Relaxed crystal structures

K4BeAs2 (R-3m), relaxed in r2SCAN+rVV10:
{"group": "R-3m", "cell": {"a": 5.629, "c": 25.719}, "sites": [["K", "6c", 0, 0, 0.2085], ["K", "6c", 0, 0, 0.3756], ["Be", "3a", 0, 0, 0], ["As", "6c", 0, 0, 0.0803]]}

K2AsS3 (C2/m), relaxed in r2SCAN+rVV10:
{"group": "C2/m", "cell": {"a": 7.518, "b": 12.061, "c": 8.275, "beta": 106.89}, "sites": [["K", "4g", 0, 0.1567, 0], ["K", "4h", 0, 0.3047, 0.5], ["As", "4i", 0.4432, 0, 0.8405], ["S", "4i", 0.3126, 0, 0.246], ["S", "8j", 0.2197, 0.3514, 0.2284]]}
